Relaxed structures from a DFT study of one Fe atom on free-standing monolayer h-BN with a four-atom hole (one N and its three neighbours)

They can include metastable forms and reference structures, such as a clean host or a free molecule. Learned potentials proposed many of the starting structures, and made any amorphous part.

A slab (B33FeN35, net moment 2 μB), relaxed in r2SCAN+rVV10:
69
Lattice="14.9964 0 0 -7.4982 12.9873 0 0 0 14" pbc="T T F"
N 1.215 2.297 6.679
N -6.133 10.734 6.751
N 12.418 0.038 6.876
B 2.477 2.892 6.927
B -4.932 11.515 6.912
B -0.032 2.843 7.017
N 2.489 4.351 7.019
N -4.978 8.634 7.035
B 8.762 9.335 6.977
B -3.724 9.356 7.028
N -3.701 10.788 6.979
N -5.135 12.914 7.046
N 7.463 0.013 7.096
N 9.974 0.03 7.057
B 3.612 0.684 7.071
B 6.188 0.723 7.103
B 8.711 0.741 7.096
B 11.22 0.775 7.054
N 3.693 2.144 7.054
N 6.202 2.167 7.129
N 8.707 2.181 7.139
B 4.946 2.877 7.102
B 7.452 2.894 7.149
N -0.018 4.325 7.111
N 4.971 4.333 7.107
B 1.241 5.056 7.079
B 3.739 5.075 7.081
B 6.22 5.061 7.148
N 1.255 6.507 7.12
N 3.757 6.528 7.115
B 0.008 7.225 7.138
B 2.508 7.243 7.116
B 7.488 7.229 7.149
B 9.999 7.201 7.129
B 5.009 7.264 7.141
N -2.478 8.646 7.101
N 0.018 8.669 7.124
N 2.524 8.694 7.115
N 5.035 8.723 7.147
N 7.505 8.676 7.115
B -1.234 9.384 7.104
B 1.267 9.402 7.111
B 3.78 9.429 7.113
N -1.235 10.827 7.089
N 1.267 10.847 7.095
N 3.788 10.88 7.081
B -2.488 11.544 7.054
B 0.005 11.558 7.094
B 2.516 11.577 7.071
B 5.076 11.615 7.08
Fe 7.857 12.129 7.062
N -2.567 12.984 7.082
N 11.202 2.198 7.162
B 9.952 2.908 7.175
B 12.456 2.886 7.221
N 7.467 4.339 7.169
N 9.969 4.345 7.21
N 12.481 4.336 7.234
B -1.259 5.049 7.18
B 8.719 5.061 7.183
B 11.229 5.051 7.216
N -3.747 6.489 7.177
N -1.242 6.492 7.167
N 6.238 6.512 7.159
N 8.735 6.502 7.159
B -2.491 7.207 7.152
B 6.297 9.473 7.154
N 6.338 10.936 7.182
N 13.709 2.22 7.321

A slab (B33FeN35, net moment 2 μB), relaxed in r2SCAN+rVV10:
69
Lattice="14.9964 0 0 -7.4982 12.9873 0 0 0 14" pbc="T T F"
N -6.154 10.8 6.523
N 1.287 2.227 6.727
N 9.983 8.664 6.826
B 8.724 9.404 6.756
B -0.017 2.789 6.91
B 2.523 2.893 6.915
N -0.009 4.273 6.911
N 2.5 4.344 6.917
B -1.262 5.005 6.932
B 1.231 5.028 6.921
N -1.27 6.462 6.942
N 8.725 6.523 6.922
N 11.234 6.476 6.922
B -2.518 7.2 6.937
B 9.985 7.218 6.887
B 7.477 7.275 6.932
N 7.467 8.728 6.887
B -3.778 9.392 6.909
B -5.055 11.602 6.875
Fe 14.019 0.117 7.038
N 13.759 2.035 6.984
N 3.763 2.196 7.035
B 12.515 2.803 7.04
N 9.98 4.334 7.014
N 12.495 4.27 6.972
N 4.996 4.365 7.009
N 7.484 4.359 7.04
B 11.245 5.023 6.97
B 3.747 5.082 6.966
B 6.241 5.095 7.01
B 8.733 5.077 6.992
N 1.223 6.475 6.966
N 3.74 6.527 6.985
N 6.235 6.541 6.98
B -0.028 7.196 6.98
B 2.47 7.212 7.004
B 4.991 7.276 6.996
N -0.038 8.644 7.04
N -2.529 8.655 6.959
N 4.991 8.728 7.031
B -1.285 9.375 7.031
B 6.245 9.528 6.986
N -3.781 10.848 6.961
N 4.973 0.018 7.131
B 3.731 0.766 7.097
N 6.237 2.19 7.126
N 11.221 2.156 7.146
B 5.002 2.923 7.058
B 7.483 2.914 7.108
B 9.977 2.895 7.105
N 2.457 8.65 7.075
B 1.206 9.371 7.104
B 3.705 9.377 7.117
N -1.294 10.824 7.09
N 6.214 10.987 7.088
B -2.535 11.561 7.068
N 2.53 0.011 7.182
N 7.454 0.008 7.187
B 6.219 0.745 7.154
B 8.696 0.735 7.212
N 8.723 2.179 7.156
N 1.189 10.816 7.186
N 3.658 10.802 7.249
B -0.051 11.548 7.161
N 9.929 0 7.283
B 11.167 0.738 7.297
B 2.428 11.539 7.257
B 4.905 11.504 7.284
N 4.837 12.933 7.477

A slab (B33FeN35), relaxed in r2SCAN+rVV10:
69
Lattice="14.9964 0 0 -7.4982 12.9873 0 0 0 14" pbc="T T F"
N -6.123 10.74 6.534
N -4.967 8.629 6.721
B 8.772 9.332 6.706
B -3.711 9.351 6.747
B -4.919 11.514 6.72
N -1.273 2.216 6.798
B 11.241 5.043 6.835
N -3.735 6.481 6.809
N 8.747 6.494 6.838
B -2.479 7.199 6.835
B 10.01 7.194 6.786
N -2.465 8.639 6.814
N 7.516 8.668 6.847
N -3.689 10.785 6.755
N 11.214 2.189 6.939
B 9.964 2.899 6.921
B 12.468 2.877 6.882
N 7.479 4.331 6.946
N 9.981 4.335 6.86
N 12.494 4.327 6.854
B -1.248 5.042 6.919
B 8.73 5.052 6.88
N -1.23 6.485 6.901
B 7.5 7.221 6.886
N 0.029 8.662 6.948
B -1.222 9.377 6.889
B 6.31 9.465 6.944
N -1.224 10.82 6.917
B -2.477 11.538 6.878
Fe 7.874 12.119 6.946
N -5.124 12.907 6.904
N 7.474 0.005 6.998
B 3.621 0.675 7.002
B 6.199 0.714 6.99
B 8.722 0.733 7.015
N 6.213 2.159 7.005
N 8.718 2.173 6.972
B 7.463 2.886 6.973
N -0.007 4.319 7.024
B 6.232 5.053 6.993
N 1.266 6.5 7.025
N 6.251 6.505 6.971
B 0.02 7.217 6.957
B 2.52 7.235 7.045
B 5.022 7.256 7.013
N 2.535 8.686 7.038
N 5.049 8.715 7.008
B 1.279 9.394 7.003
B 3.793 9.421 7.045
N 1.278 10.838 7.015
N 6.351 10.926 6.999
B 0.016 11.55 6.981
N -2.557 12.976 6.957
N 9.985 0.022 7.063
B 11.232 0.767 7.063
N 3.704 2.134 7.099
B -0.023 2.839 7.11
B 4.957 2.868 7.053
N 4.984 4.325 7.063
B 1.252 5.05 7.075
B 3.751 5.067 7.096
N 3.769 6.521 7.06
N 3.8 10.872 7.063
B 2.527 11.569 7.058
B 5.088 11.607 7.069
B 2.489 2.883 7.229
N 2.5 4.343 7.158
N 12.429 0.032 7.263
N 1.221 2.289 7.466

A slab (B33FeN35, net moment 2 μB), relaxed in r2SCAN+rVV10:
69
Lattice="14.9964 0 0 -7.4982 12.9873 0 0 0 14" pbc="T T F"
N -6.12 10.739 6.532
N -4.966 8.629 6.722
B 8.773 9.331 6.706
B -3.71 9.351 6.75
B -4.918 11.513 6.722
N -1.276 2.213 6.815
B 11.24 5.042 6.848
N -3.735 6.48 6.817
N 8.746 6.494 6.844
B -2.479 7.199 6.843
B 10.01 7.193 6.791
N -2.465 8.638 6.82
N -3.687 10.784 6.758
B 9.962 2.9 6.941
B 12.466 2.877 6.902
N 9.98 4.336 6.875
N 12.493 4.327 6.87
B -1.248 5.041 6.931
B 8.73 5.053 6.891
N -1.23 6.484 6.911
B 7.499 7.223 6.891
N 7.517 8.669 6.85
B -1.222 9.376 6.899
N -1.223 10.819 6.927
B -2.476 11.537 6.885
N -5.124 12.906 6.911
N 7.473 0.005 7.013
B 3.622 0.674 7.009
B 6.199 0.714 7.001
B 8.721 0.734 7.032
N 6.213 2.159 7.016
N 8.717 2.174 6.989
N 11.212 2.191 6.964
B 7.462 2.887 6.987
N -0.007 4.318 7.034
N 7.478 4.332 6.957
B 6.232 5.054 7.002
N 1.266 6.499 7.037
N 6.251 6.506 6.979
B 0.02 7.217 6.968
B 5.022 7.257 7.022
N 0.03 8.661 6.961
N 5.049 8.716 7.019
B 1.279 9.394 7.018
B 6.31 9.467 6.952
N 1.278 10.838 7.032
N 6.353 10.928 7.005
B 0.016 11.55 6.995
Fe 7.882 12.114 6.954
N -2.557 12.975 6.966
N 9.983 0.022 7.082
B 11.229 0.768 7.084
N 3.704 2.133 7.107
B -0.023 2.837 7.119
B 4.956 2.868 7.062
N 4.983 4.325 7.071
B 1.252 5.049 7.085
B 3.751 5.068 7.105
N 3.77 6.521 7.071
B 2.52 7.236 7.057
N 2.535 8.686 7.053
B 3.793 9.422 7.061
N 3.8 10.873 7.083
B 2.527 11.569 7.076
B 5.09 11.608 7.084
B 2.489 2.883 7.236
N 2.5 4.343 7.166
N 12.424 0.031 7.274
N 1.221 2.287 7.468
